Relaxed structures from a DFT study of Cr at the coincidence interface of Cu(111) with O-terminated α-Al2O3(0001)

They can include metastable forms and reference structures, such as a clean host or a free molecule. Learned potentials proposed many of the starting structures, and made any amorphous part.

A slab (Al32Cu90O60), relaxed in r2SCAN with the first 33 atoms held:
182
Lattice="8.8491 2.1896 0 -6.3208 6.5688 0 0 0 36.83" pbc="T T F"
Al 1.896 1.819 15.084
Al 6.302 2.927 15.069
Al -1.266 5.081 15.069
Al 3.181 6.208 15.069
Al -0.605 2.545 15.293
Al 3.775 3.622 15.293
Al -3.803 5.859 15.293
Al 0.632 6.928 15.314
O 2.903 0.744 16.211
O 0.462 1.484 16.211
O 2.323 3.228 16.211
O 4.885 2.6 16.274
O -0.275 4.017 16.274
O 6.787 4.305 16.273
O -2.702 4.812 16.273
O 4.131 5.099 16.273
O 3.607 7.599 16.274
O 7.2 1.836 16.356
O 1.787 5.976 16.356
O -0.77 6.404 16.356
Cu 5.689 5.469 17.374
Cu 0.541 5.309 17.663
Cu 2.08 7.659 17.663
Cu -0.724 7.817 17.663
Cu 7.022 3.241 17.867
Cu 3.093 5.428 17.867
Cu -1.898 5.547 17.867
Cu 0.682 1.07 17.967
Cu 3.152 1.141 17.967
Cu -0.692 3.242 17.968
Cu 1.855 3.245 17.967
Cu 4.423 3.349 17.968
Cu -4.363 5.435 17.968
O -3.719 4.334 6.498
O 4.138 5.762 7.093
O -0.113 5.98 7.246
O 0.677 1.385 7.349
O -0.789 3.369 7.273
O 3.117 3.209 7.376
O 1.298 5.552 7.426
O -4.464 6.941 7.358
O 0.824 8.275 7.449
O -1.96 2.461 7.488
O 4.543 2.614 7.469
O -2.944 5.09 7.49
Al 6.335 3.031 8.122
Al 2.838 6.122 8.246
Al 2.048 1.953 8.284
Al -1.263 4.922 8.252
Al 0.493 7.05 8.675
Al -0.567 2.43 8.819
Al -3.872 5.898 8.85
Al 3.883 3.585 8.968
O 0.989 2.91 9.517
O -2.222 6.159 9.516
O 2.164 7.228 9.519
O 5.42 4.006 9.584
O 2.784 4.835 9.561
O 4.499 6.566 9.633
O 5.855 1.594 9.675
O 3.26 2.112 9.691
O 7.698 3.22 9.66
O -1.606 3.739 9.666
O 0.093 5.468 9.655
O 1.493 0.487 9.777
Al -3.138 3.327 10.53
Al 1.254 4.404 10.527
Al -1.887 7.624 10.581
Al 2.509 8.733 10.559
Al 6.323 2.909 10.941
Al -1.232 5.105 10.945
Al 3.185 6.213 10.945
Al 1.89 1.796 11.012
O -2.187 2.271 11.836
O 4.815 2.453 11.843
O 2.251 3.375 11.804
O -0.086 4.032 11.837
O -2.765 4.653 11.817
O 4.327 5.122 11.806
O 1.669 5.741 11.812
O 1.156 8.4 11.842
O 0.368 1.359 11.855
O -0.919 6.632 11.86
O -3.247 7.306 11.863
O 3.488 7.73 11.853
Al -0.641 2.555 12.737
Al 3.795 3.647 12.731
Al -3.796 5.828 12.739
Al 0.637 6.923 12.738
Al 8.843 2.192 13.208
Al 1.269 4.367 13.193
Al 5.692 5.463 13.181
Al -1.899 7.656 13.216
O 3.371 2.294 14.024
O 0.75 2.866 14.025
O -1.606 3.583 14.047
O -4.197 4.47 14.044
O 2.824 4.699 14.038
O -4.758 6.869 14.027
O -1.065 1.185 14.055
O 5.17 3.974 14.052
O 0.236 5.565 14.072
O -2.396 6.144 14.059
O 2.011 7.26 14.08
O -0.345 7.955 14.082
Cu 0.635 6.928 19.707
Cu -1.929 2.523 19.894
Cu 5.698 2.53 19.901
Cu 8.221 2.516 19.907
Cu -3.121 4.722 19.892
Cu -0.618 4.753 19.897
Cu 1.868 4.753 19.905
Cu 4.421 4.779 19.895
Cu -1.866 6.948 19.902
Cu 3.144 6.932 19.901
Cu 0.618 2.538 19.978
Cu 3.159 2.567 19.977
Cu -4.407 6.923 19.977
Cu 6.949 1.794 21.945
Cu -0.609 6.197 21.937
Cu 1.89 6.211 21.943
Cu -0.648 1.797 21.99
Cu 1.894 1.817 22.02
Cu 4.428 1.811 21.987
Cu -1.886 3.991 21.954
Cu 0.633 4.009 21.988
Cu 3.155 4.026 21.987
Cu 5.676 3.998 21.959
Cu -5.688 6.195 21.993
Cu -3.136 6.19 21.981
Cu 4.434 6.207 21.958
Cu 3.154 1.081 24.045
Cu -0.636 3.27 24.038
Cu 4.416 3.267 24.039
Cu 6.939 3.255 24.038
Cu -4.418 5.465 24.038
Cu -1.885 5.457 24.015
Cu 0.642 5.473 24.025
Cu 3.166 5.476 24.029
Cu 5.69 5.452 24.021
Cu -0.632 7.642 24.031
Cu 1.899 7.655 24.042
Cu 0.62 1.088 24.063
Cu 1.891 3.283 24.053
Cu -1.891 2.518 26.094
Cu 3.134 2.541 26.104
Cu 5.666 2.519 26.111
Cu 8.211 2.537 26.128
Cu 0.623 2.561 26.121
Cu -3.147 4.701 26.071
Cu -0.614 4.75 26.076
Cu 1.911 4.749 26.098
Cu 4.429 4.707 26.09
Cu -4.447 6.915 26.107
Cu -1.924 6.916 26.08
Cu 0.639 6.934 26.099
Cu 3.181 6.913 26.11
Cu -1.791 3.99 28.104
Cu -3.218 6.085 28.111
Cu -0.688 6.275 28.11
Cu -0.58 1.811 28.189
Cu 1.853 1.773 28.171
Cu 4.308 1.793 28.167
Cu 6.905 1.851 28.188
Cu 3.155 3.993 28.179
Cu 5.722 3.975 28.161
Cu 0.675 4.091 28.168
Cu -5.718 6.124 28.189
Cu 4.483 6.092 28.161
Cu 1.888 6.227 28.165
Cu 0.829 0.813 30.232
Cu 2.859 2.547 30.221
Cu 0.011 3.178 30.247
Cu 7.059 3.573 30.229
Cu 4.548 4.465 30.216
Cu 2.038 4.968 30.219
Cu 4.005 7.11 30.244
Cu 1.552 7.587 30.23
Cu 5.421 1.682 30.25
Cu -2.49 4.047 30.327
Cu -0.404 5.654 30.337
Cu -2.846 6.661 30.338

A slab (Al32CrCu89O60, net moment 4.9 μB), relaxed in r2SCAN with the first 33 atoms held:
182
Lattice="8.8491 2.1896 0 -6.3208 6.5688 0 0 0 36.83" pbc="T T F"
Al 1.896 1.819 15.084
Al 6.302 2.927 15.069
Al -1.266 5.081 15.069
Al 3.181 6.208 15.069
Al -0.605 2.545 15.293
Al 3.775 3.622 15.293
Al -3.803 5.859 15.293
Al 0.632 6.928 15.314
O 2.903 0.744 16.211
O 0.462 1.484 16.211
O 2.323 3.228 16.211
O 4.885 2.6 16.274
O -0.275 4.017 16.274
O 6.787 4.305 16.273
O -2.702 4.812 16.273
O 4.131 5.099 16.273
O 3.607 7.599 16.274
O 7.2 1.836 16.356
O 1.787 5.976 16.356
O -0.77 6.404 16.356
Cu 5.689 5.469 17.374
Cu 0.541 5.309 17.663
Cu 2.08 7.659 17.663
Cu -0.724 7.817 17.663
Cu 7.022 3.241 17.867
Cu 3.093 5.428 17.867
Cu -1.898 5.547 17.867
Cu 0.682 1.07 17.967
Cu 3.152 1.141 17.967
Cu -0.692 3.242 17.968
Cu 1.855 3.245 17.967
Cu 4.423 3.349 17.968
Cu -4.363 5.435 17.968
O -3.736 4.314 6.509
O 4.147 5.717 7.13
O -0.132 6.001 7.248
O -0.786 3.372 7.271
O 0.675 1.38 7.351
O 3.118 3.188 7.37
O 1.282 5.568 7.411
O -4.47 6.932 7.357
O 0.824 8.277 7.447
O -1.952 2.455 7.48
O 4.545 2.61 7.471
O -2.952 5.08 7.491
Al 6.328 3.038 8.137
Al -1.273 4.922 8.248
Al 2.824 6.116 8.236
Al 2.046 1.939 8.292
Al 0.489 7.043 8.685
Al -0.565 2.432 8.816
Al -3.875 5.89 8.849
Al 3.879 3.592 8.959
O 0.989 2.909 9.517
O -2.223 6.16 9.513
O 2.163 7.232 9.507
O 5.417 4.006 9.584
O 2.778 4.837 9.555
O 4.5 6.568 9.646
O 5.853 1.597 9.669
O 3.261 2.117 9.692
O 7.696 3.217 9.65
O -1.608 3.738 9.664
O 0.093 5.466 9.653
O 1.495 0.49 9.773
Al -3.138 3.328 10.532
Al 1.253 4.403 10.528
Al -1.889 7.625 10.579
Al 2.51 8.734 10.557
Al 6.321 2.91 10.944
Al -1.233 5.104 10.944
Al 3.187 6.213 10.945
Al 1.891 1.798 11.013
O -2.186 2.271 11.833
O 4.815 2.453 11.842
O 2.251 3.376 11.803
O -0.086 4.032 11.836
O -2.764 4.653 11.818
O 4.327 5.121 11.806
O 1.669 5.742 11.808
O 1.155 8.399 11.837
O 0.366 1.36 11.85
O -0.918 6.633 11.856
O -3.247 7.305 11.861
O 3.487 7.732 11.851
Al -0.64 2.555 12.737
Al 3.795 3.646 12.732
Al -3.796 5.828 12.739
Al 0.637 6.923 12.738
Al 8.843 2.192 13.208
Al 1.269 4.367 13.194
Al 5.692 5.463 13.183
Al -1.899 7.655 13.216
O 3.371 2.294 14.022
O 0.75 2.865 14.023
O -1.605 3.583 14.046
O -4.197 4.47 14.042
O 2.825 4.699 14.036
O -4.758 6.869 14.025
O -1.065 1.185 14.052
O 5.17 3.974 14.05
O 0.236 5.565 14.07
O -2.396 6.143 14.057
O 2.011 7.26 14.078
O -0.344 7.956 14.079
Cu 0.631 6.928 19.706
Cu -1.93 2.523 19.897
Cu 5.695 2.531 19.898
Cu 8.219 2.517 19.905
Cu -3.122 4.722 19.896
Cu -0.622 4.752 19.901
Cu 1.864 4.753 19.904
Cu 4.418 4.779 19.896
Cu -1.869 6.947 19.903
Cu 3.141 6.931 19.899
Cu 0.617 2.538 19.979
Cu 3.157 2.567 19.976
Cu -4.408 6.923 19.978
Cu 6.942 1.797 21.937
Cu -0.618 6.196 21.943
Cu 1.878 6.21 21.938
Cu -0.649 1.798 21.991
Cu 1.894 1.817 22.022
Cu 4.423 1.813 21.985
Cu -1.891 3.989 21.964
Cu 0.626 4.007 21.994
Cu 3.146 4.026 21.985
Cu 5.67 4 21.96
Cu -5.692 6.194 21.986
Cu -3.139 6.189 21.985
Cu 4.427 6.206 21.959
Cu 4.404 3.271 24.034
Cu 6.937 3.264 24.032
Cu -4.424 5.46 24.032
Cu -1.894 5.45 24.032
Cu 0.621 5.47 24.033
Cu 3.142 5.474 24.019
Cu 5.677 5.452 24.03
Cu -0.641 7.649 24.025
Cu 1.884 7.658 24.022
Cu 0.628 1.083 24.057
Cu 3.16 1.077 24.051
Cu -0.642 3.265 24.054
Cu 1.883 3.28 24.061
Cu -1.917 2.533 26.111
Cu 0.618 2.534 26.132
Cu 3.131 2.528 26.108
Cu 5.664 2.55 26.088
Cu 8.22 2.551 26.102
Cu -3.169 4.702 26.095
Cu -0.637 4.725 26.114
Cu 1.867 4.745 26.106
Cu 4.378 4.724 26.081
Cu -4.414 6.897 26.103
Cu -1.891 6.903 26.096
Cu 0.63 6.946 26.082
Cu 3.15 6.923 26.077
Cu 4.394 1.783 28.13
Cu 6.93 1.909 28.135
Cu 5.581 4.049 28.142
Cu -0.539 6.214 28.147
Cu 1.888 6.248 28.149
Cu 1.85 1.701 28.176
Cu -0.697 1.831 28.201
Cu -1.872 4.01 28.186
Cu 0.628 3.96 28.199
Cu 3.058 3.95 28.16
Cu -3.092 6.112 28.157
Cu -5.669 6.165 28.15
Cu 4.37 6.156 28.152
Cu 0.001 0.665 30.228
Cu 6.457 3.422 30.235
Cu -3.22 4.232 30.214
Cu 4.069 4.473 30.244
Cu 1.436 5.119 30.222
Cu 3.175 6.965 30.208
Cu 2.108 2.766 30.263
Cu -1.489 5.965 30.274
Cu -3.894 6.799 30.274
Cu 0.601 7.459 30.261
Cr -0.619 3.327 30.418
Cu 4.48 1.892 30.474

A slab (Al32Cu90O60), relaxed in r2SCAN with the first 33 atoms held:
182
Lattice="8.8491 2.1896 0 -6.3208 6.5688 0 0 0 36.83" pbc="T T F"
Al 1.896 1.819 15.084
Al 6.302 2.927 15.069
Al -1.266 5.081 15.069
Al 3.181 6.208 15.069
Al -0.605 2.545 15.293
Al 3.775 3.622 15.293
Al -3.803 5.859 15.293
Al 0.632 6.928 15.314
O 2.903 0.744 16.211
O 0.462 1.484 16.211
O 2.323 3.228 16.211
O 4.885 2.6 16.274
O -0.275 4.017 16.274
O 6.787 4.305 16.273
O -2.702 4.812 16.273
O 4.131 5.099 16.273
O 3.607 7.599 16.274
O 7.2 1.836 16.356
O 1.787 5.976 16.356
O -0.77 6.404 16.356
Cu 5.689 5.469 17.374
Cu 0.541 5.309 17.663
Cu 2.08 7.659 17.663
Cu -0.724 7.817 17.663
Cu 7.022 3.241 17.867
Cu 3.093 5.428 17.867
Cu -1.898 5.547 17.867
Cu 0.682 1.07 17.967
Cu 3.152 1.141 17.967
Cu -0.692 3.242 17.968
Cu 1.855 3.245 17.967
Cu 4.423 3.349 17.968
Cu -4.363 5.435 17.968
O -3.715 4.336 6.496
O 4.138 5.768 7.087
O -0.107 5.976 7.245
O 0.676 1.386 7.349
O -0.79 3.369 7.272
O 3.117 3.214 7.377
O 1.303 5.55 7.431
O -4.463 6.944 7.358
O 0.825 8.274 7.448
O -1.96 2.46 7.488
O 4.541 2.614 7.469
O -2.942 5.093 7.489
Al 6.334 3.03 8.122
Al 2.845 6.124 8.25
Al 2.048 1.956 8.283
Al -1.26 4.921 8.253
Al 0.496 7.049 8.674
Al -0.566 2.428 8.818
Al -3.871 5.9 8.849
Al 3.883 3.584 8.97
O 0.989 2.91 9.516
O -2.222 6.158 9.516
O 2.164 7.228 9.521
O 5.421 4.006 9.583
O 2.785 4.835 9.563
O 4.498 6.565 9.629
O 5.855 1.594 9.674
O 3.259 2.111 9.691
O 7.698 3.22 9.66
O -1.606 3.739 9.665
O 0.093 5.467 9.655
O 1.492 0.487 9.777
Al -3.138 3.328 10.529
Al 1.254 4.404 10.527
Al -1.887 7.624 10.58
Al 2.509 8.733 10.559
Al 6.324 2.909 10.941
Al -1.232 5.105 10.945
Al 3.184 6.214 10.946
Al 1.89 1.796 11.012
O -2.187 2.272 11.835
O 4.815 2.453 11.842
O 2.251 3.375 11.804
O -0.086 4.031 11.837
O -2.766 4.653 11.816
O 4.327 5.122 11.805
O 1.668 5.74 11.813
O 1.156 8.4 11.842
O 0.368 1.359 11.855
O -0.919 6.632 11.86
O -3.246 7.306 11.863
O 3.488 7.73 11.853
Al -0.641 2.555 12.737
Al 3.795 3.647 12.731
Al -3.795 5.828 12.739
Al 0.637 6.923 12.738
Al 8.843 2.192 13.209
Al 1.269 4.367 13.193
Al 5.692 5.463 13.181
Al -1.899 7.656 13.216
O 3.371 2.294 14.024
O 0.75 2.866 14.025
O -1.606 3.583 14.047
O -4.197 4.47 14.043
O 2.824 4.699 14.037
O -4.758 6.869 14.027
O -1.065 1.185 14.055
O 5.17 3.974 14.051
O 0.236 5.565 14.072
O -2.396 6.144 14.059
O 2.011 7.26 14.08
O -0.345 7.955 14.081
Cu 0.634 6.929 19.705
Cu -1.929 2.524 19.895
Cu 5.697 2.532 19.898
Cu 8.222 2.517 19.905
Cu -3.121 4.723 19.895
Cu -0.619 4.753 19.899
Cu 1.866 4.754 19.905
Cu 4.42 4.781 19.894
Cu -1.867 6.949 19.903
Cu 3.143 6.933 19.9
Cu 0.619 2.539 19.979
Cu 3.158 2.569 19.977
Cu -4.406 6.925 19.978
Cu 6.947 1.798 21.936
Cu -0.612 6.198 21.937
Cu 1.884 6.213 21.94
Cu -0.646 1.797 21.99
Cu 1.897 1.82 22.024
Cu 4.426 1.816 21.985
Cu -1.887 3.99 21.959
Cu 0.629 4.008 21.993
Cu 3.15 4.031 21.987
Cu 5.673 4.002 21.957
Cu -5.687 6.196 21.989
Cu -3.135 6.191 21.984
Cu 4.431 6.209 21.96
Cu -0.638 3.26 24.048
Cu 4.407 3.281 24.033
Cu 6.938 3.264 24.027
Cu -4.415 5.469 24.038
Cu -1.884 5.451 24.022
Cu 0.631 5.471 24.03
Cu 3.15 5.484 24.028
Cu 5.682 5.458 24.027
Cu -0.634 7.649 24.019
Cu 1.894 7.663 24.024
Cu 0.634 1.086 24.062
Cu 3.165 1.084 24.052
Cu 1.887 3.287 24.063
Cu -1.923 2.522 26.105
Cu 0.625 2.541 26.134
Cu 3.137 2.541 26.11
Cu 5.651 2.542 26.076
Cu 8.214 2.559 26.099
Cu -3.154 4.711 26.09
Cu -0.624 4.711 26.096
Cu 4.394 4.74 26.091
Cu 1.889 4.757 26.114
Cu -4.407 6.915 26.121
Cu -1.887 6.891 26.08
Cu 0.643 6.942 26.075
Cu 3.17 6.945 26.093
Cu 4.362 1.705 28.117
Cu 6.887 1.895 28.105
Cu -0.531 6.175 28.108
Cu 1.863 1.759 28.194
Cu -0.687 1.858 28.186
Cu -1.87 3.977 28.159
Cu 0.688 4.011 28.189
Cu 3.122 3.973 28.167
Cu 5.568 3.986 28.162
Cu -3.111 6.1 28.169
Cu -5.71 6.242 28.165
Cu 4.418 6.195 28.174
Cu 1.941 6.288 28.16
Cu 0.29 1.054 30.233
Cu 2.085 3.043 30.23
Cu -0.526 3.621 30.229
Cu 6.684 3.933 30.249
Cu -3.028 4.507 30.215
Cu 4.121 4.777 30.215
Cu 1.262 5.416 30.246
Cu -3.573 7.154 30.245
Cu 3.309 7.191 30.217
Cu 4.744 2.336 30.328
Cu -1.221 6.303 30.33
Cu 0.879 7.908 30.347

A slab (Al32CrCu89O60, net moment 4.9 μB), relaxed in r2SCAN with the first 33 atoms held:
182
Lattice="8.8491 2.1896 0 -6.3208 6.5688 0 0 0 36.83" pbc="T T F"
Al 1.896 1.819 15.084
Al 6.302 2.927 15.069
Al -1.266 5.081 15.069
Al 3.181 6.208 15.069
Al -0.605 2.545 15.293
Al 3.775 3.622 15.293
Al -3.803 5.859 15.293
Al 0.632 6.928 15.314
O 2.903 0.744 16.211
O 0.462 1.484 16.211
O 2.323 3.228 16.211
O 4.885 2.6 16.274
O -0.275 4.017 16.274
O 6.787 4.305 16.273
O -2.702 4.812 16.273
O 4.131 5.099 16.273
O 3.607 7.599 16.274
O 7.2 1.836 16.356
O 1.787 5.976 16.356
O -0.77 6.404 16.356
Cu 5.689 5.469 17.374
Cu 0.541 5.309 17.663
Cu 2.08 7.659 17.663
Cu -0.724 7.817 17.663
Cu 7.022 3.241 17.867
Cu 3.093 5.428 17.867
Cu -1.898 5.547 17.867
Cu 0.682 1.07 17.967
Cu 3.152 1.141 17.967
Cu -0.692 3.242 17.968
Cu 1.855 3.245 17.967
Cu 4.423 3.349 17.968
Cu -4.363 5.435 17.968
O -3.735 4.315 6.509
O 4.147 5.717 7.129
O -0.131 6.001 7.248
O -0.786 3.372 7.271
O 0.675 1.38 7.35
O 3.118 3.188 7.37
O 1.283 5.568 7.412
O -4.469 6.932 7.357
O 0.824 8.277 7.447
O -1.952 2.454 7.48
O 4.545 2.61 7.471
O -2.952 5.08 7.491
Al 6.329 3.037 8.137
Al -1.273 4.922 8.248
Al 2.825 6.116 8.237
Al 2.046 1.939 8.292
Al 0.49 7.043 8.685
Al -0.565 2.432 8.816
Al -3.875 5.89 8.849
Al 3.879 3.592 8.959
O 0.989 2.909 9.517
O -2.223 6.16 9.513
O 2.163 7.232 9.508
O 5.417 4.006 9.584
O 2.778 4.837 9.556
O 4.5 6.568 9.645
O 5.853 1.597 9.669
O 3.261 2.117 9.691
O 7.696 3.217 9.65
O -1.608 3.738 9.664
O 0.093 5.465 9.653
O 1.495 0.49 9.773
Al -3.138 3.328 10.532
Al 1.253 4.403 10.528
Al -1.889 7.625 10.579
Al 2.51 8.734 10.557
Al 6.322 2.91 10.944
Al -1.233 5.104 10.944
Al 3.187 6.213 10.945
Al 1.891 1.798 11.014
O -2.186 2.271 11.833
O 4.815 2.453 11.842
O 2.251 3.376 11.803
O -0.086 4.032 11.836
O -2.764 4.653 11.818
O 4.327 5.121 11.806
O 1.669 5.742 11.808
O 1.155 8.399 11.837
O 0.366 1.36 11.85
O -0.918 6.633 11.856
O -3.247 7.305 11.861
O 3.487 7.731 11.851
Al -0.64 2.555 12.737
Al 3.795 3.646 12.732
Al -3.796 5.828 12.739
Al 0.637 6.923 12.738
Al 8.843 2.192 13.208
Al 1.269 4.367 13.194
Al 5.692 5.463 13.182
Al -1.899 7.655 13.216
O 3.371 2.294 14.022
O 0.75 2.865 14.023
O -1.605 3.583 14.046
O -4.197 4.47 14.042
O 2.825 4.699 14.036
O -4.758 6.869 14.025
O -1.065 1.185 14.052
O 5.17 3.974 14.05
O 0.236 5.565 14.07
O -2.396 6.143 14.057
O 2.011 7.26 14.078
O -0.344 7.956 14.079
Cu 0.633 6.926 19.708
Cu -1.929 2.522 19.895
Cu 5.696 2.53 19.899
Cu 8.22 2.515 19.904
Cu -3.121 4.722 19.895
Cu -0.619 4.752 19.901
Cu 1.867 4.753 19.906
Cu 4.42 4.78 19.894
Cu -1.868 6.946 19.905
Cu 3.142 6.93 19.9
Cu 0.619 2.537 19.978
Cu 3.159 2.566 19.977
Cu -4.407 6.921 19.976
Cu 6.943 1.794 21.939
Cu -0.614 6.193 21.945
Cu 1.883 6.209 21.944
Cu -0.647 1.795 21.987
Cu 1.897 1.813 22.018
Cu 4.425 1.811 21.989
Cu -1.887 3.988 21.959
Cu 0.633 4.005 21.992
Cu 3.154 4.026 21.986
Cu 5.674 4 21.956
Cu -5.692 6.191 21.986
Cu -3.139 6.186 21.985
Cu 4.43 6.205 21.96
Cu -0.632 3.263 24.041
Cu 4.42 3.27 24.037
Cu 6.938 3.264 24.026
Cu -1.892 5.445 24.028
Cu -4.43 5.462 24.037
Cu 0.632 5.462 24.038
Cu 3.152 5.474 24.03
Cu 5.682 5.456 24.025
Cu -0.637 7.639 24.033
Cu 1.882 7.657 24.03
Cu 0.628 1.081 24.051
Cu 3.161 1.069 24.051
Cu 1.902 3.274 24.051
Cu -1.906 2.546 26.092
Cu 0.648 2.545 26.107
Cu 3.174 2.511 26.101
Cu 5.692 2.526 26.096
Cu 8.216 2.562 26.095
Cu -3.193 4.718 26.088
Cu -0.644 4.724 26.103
Cu 1.893 4.72 26.105
Cu 4.404 4.719 26.09
Cu -4.431 6.912 26.114
Cu -1.902 6.885 26.101
Cu 0.631 6.92 26.103
Cu 3.133 6.932 26.097
Cu -0.626 1.902 28.149
Cu 5.675 3.992 28.125
Cu 4.317 6.148 28.143
Cu 4.493 1.73 28.15
Cu 1.923 1.779 28.191
Cu 7.036 1.846 28.155
Cu 3.141 3.886 28.154
Cu -1.991 4.05 28.15
Cu 0.575 4.013 28.163
Cu 1.89 6.127 28.16
Cu -5.701 6.222 28.189
Cu -3.207 6.156 28.187
Cu -0.596 6.208 28.16
Cu 1.355 3.031 30.224
Cu 0.623 5.448 30.212
Cu -1.836 6.019 30.219
Cu 2.346 7.293 30.22
Cu -0.836 0.885 30.26
Cu 3.722 2.432 30.258
Cu -1.097 3.436 30.254
Cu -3.539 4.27 30.253
Cu 3.224 4.967 30.253
Cu -0.261 7.943 30.256
Cr -4.431 6.907 30.413
Cu 5.683 3.985 30.476

A slab (Al32Cu90O60), relaxed in r2SCAN with the first 33 atoms held:
182
Lattice="8.8491 2.1896 0 -6.3208 6.5688 0 0 0 36.83" pbc="T T F"
Al 1.896 1.819 15.084
Al 6.302 2.927 15.069
Al -1.266 5.081 15.069
Al 3.181 6.208 15.069
Al -0.605 2.545 15.293
Al 3.775 3.622 15.293
Al -3.803 5.859 15.293
Al 0.632 6.928 15.314
O 2.903 0.744 16.211
O 0.462 1.484 16.211
O 2.323 3.228 16.211
O 4.885 2.6 16.274
O -0.275 4.017 16.274
O 6.787 4.305 16.273
O -2.702 4.812 16.273
O 4.131 5.099 16.273
O 3.607 7.599 16.274
O 7.2 1.836 16.356
O 1.787 5.976 16.356
O -0.77 6.404 16.356
Cu 5.689 5.469 17.374
Cu 0.541 5.309 17.663
Cu 2.08 7.659 17.663
Cu -0.724 7.817 17.663
Cu 7.022 3.241 17.867
Cu 3.093 5.428 17.867
Cu -1.898 5.547 17.867
Cu 0.682 1.07 17.967
Cu 3.152 1.141 17.967
Cu -0.692 3.242 17.968
Cu 1.855 3.245 17.967
Cu 4.423 3.349 17.968
Cu -4.363 5.435 17.968
O -3.718 4.334 6.498
O 4.138 5.763 7.091
O -0.111 5.979 7.245
O 0.677 1.385 7.349
O -0.789 3.369 7.272
O 3.117 3.211 7.376
O 1.3 5.551 7.427
O -4.463 6.942 7.357
O 0.825 8.275 7.449
O -1.96 2.461 7.487
O 4.543 2.614 7.468
O -2.943 5.09 7.49
Al 6.335 3.03 8.122
Al 2.84 6.123 8.248
Al 2.048 1.954 8.284
Al -1.262 4.922 8.252
Al 0.494 7.05 8.675
Al -0.567 2.43 8.819
Al -3.872 5.898 8.85
Al 3.883 3.585 8.969
O 0.989 2.91 9.517
O -2.222 6.159 9.515
O 2.163 7.228 9.519
O 5.421 4.006 9.583
O 2.784 4.835 9.562
O 4.498 6.565 9.631
O 5.855 1.594 9.674
O 3.26 2.112 9.69
O 7.698 3.22 9.66
O -1.606 3.739 9.665
O 0.093 5.467 9.655
O 1.492 0.487 9.776
Al -3.138 3.328 10.53
Al 1.254 4.404 10.527
Al -1.887 7.624 10.58
Al 2.509 8.733 10.559
Al 6.323 2.909 10.941
Al -1.232 5.105 10.945
Al 3.184 6.213 10.945
Al 1.89 1.796 11.012
O -2.187 2.271 11.835
O 4.815 2.453 11.843
O 2.251 3.375 11.804
O -0.086 4.031 11.837
O -2.766 4.653 11.816
O 4.327 5.122 11.806
O 1.668 5.741 11.812
O 1.156 8.4 11.842
O 0.368 1.359 11.855
O -0.919 6.632 11.86
O -3.247 7.306 11.862
O 3.488 7.73 11.853
Al -0.641 2.555 12.737
Al 3.795 3.647 12.731
Al -3.796 5.828 12.739
Al 0.637 6.923 12.738
Al 8.843 2.192 13.208
Al 1.269 4.367 13.193
Al 5.692 5.463 13.181
Al -1.899 7.656 13.216
O 3.371 2.294 14.024
O 0.75 2.866 14.025
O -1.606 3.583 14.047
O -4.197 4.47 14.043
O 2.824 4.699 14.038
O -4.758 6.869 14.027
O -1.065 1.185 14.055
O 5.17 3.974 14.052
O 0.236 5.565 14.072
O -2.396 6.144 14.059
O 2.011 7.26 14.08
O -0.345 7.955 14.082
Cu 0.631 6.925 19.707
Cu -1.929 2.522 19.894
Cu 5.696 2.528 19.897
Cu 8.22 2.514 19.905
Cu -3.121 4.719 19.895
Cu -0.62 4.751 19.902
Cu 1.865 4.751 19.904
Cu 4.419 4.778 19.893
Cu -1.868 6.944 19.905
Cu 3.141 6.929 19.9
Cu 0.618 2.537 19.978
Cu 3.158 2.564 19.975
Cu -4.408 6.919 19.977
Cu 6.942 1.792 21.938
Cu -0.618 6.191 21.947
Cu 1.878 6.206 21.941
Cu -0.647 1.794 21.986
Cu 1.896 1.81 22.018
Cu 4.424 1.807 21.985
Cu -1.888 3.985 21.963
Cu 0.631 4.005 21.993
Cu 3.15 4.022 21.981
Cu 5.672 3.997 21.954
Cu -5.693 6.187 21.988
Cu -3.14 6.179 21.987
Cu 4.428 6.2 21.958
Cu 3.159 1.062 24.046
Cu -0.629 3.262 24.048
Cu 4.413 3.267 24.026
Cu 6.941 3.264 24.021
Cu -4.431 5.449 24.038
Cu -1.894 5.44 24.039
Cu 0.623 5.464 24.042
Cu 3.142 5.469 24.021
Cu 5.681 5.451 24.025
Cu -0.641 7.641 24.032
Cu 1.877 7.652 24.03
Cu 0.628 1.074 24.052
Cu 1.895 3.27 24.052
Cu -1.898 2.545 26.092
Cu 0.646 2.521 26.12
Cu 3.164 2.501 26.086
Cu 5.693 2.549 26.077
Cu 8.216 2.547 26.097
Cu -3.186 4.704 26.106
Cu -0.64 4.716 26.126
Cu 1.869 4.719 26.101
Cu 4.386 4.725 26.069
Cu -4.429 6.885 26.105
Cu -1.895 6.888 26.104
Cu 0.615 6.929 26.113
Cu 3.122 6.915 26.092
Cu 4.526 1.793 28.118
Cu 3.101 3.891 28.108
Cu 5.628 4.081 28.099
Cu 1.947 1.707 28.174
Cu -0.652 1.839 28.165
Cu 6.986 1.886 28.167
Cu 0.595 3.924 28.189
Cu -1.957 4.033 28.184
Cu 1.841 6.137 28.165
Cu -5.712 6.174 28.179
Cu -3.142 6.157 28.167
Cu -0.592 6.176 28.189
Cu 4.296 6.169 28.153
Cu -0.53 0.579 30.219
Cu -1.026 3.185 30.232
Cu -3.47 3.852 30.246
Cu 0.791 5.182 30.231
Cu -1.821 5.739 30.227
Cu -4.336 6.635 30.219
Cu 2.825 6.917 30.216
Cu -0.042 7.55 30.241
Cu 3.774 1.847 30.324
Cu 1.417 2.706 30.255
Cu 5.86 3.45 30.331
Cu 3.41 4.46 30.346
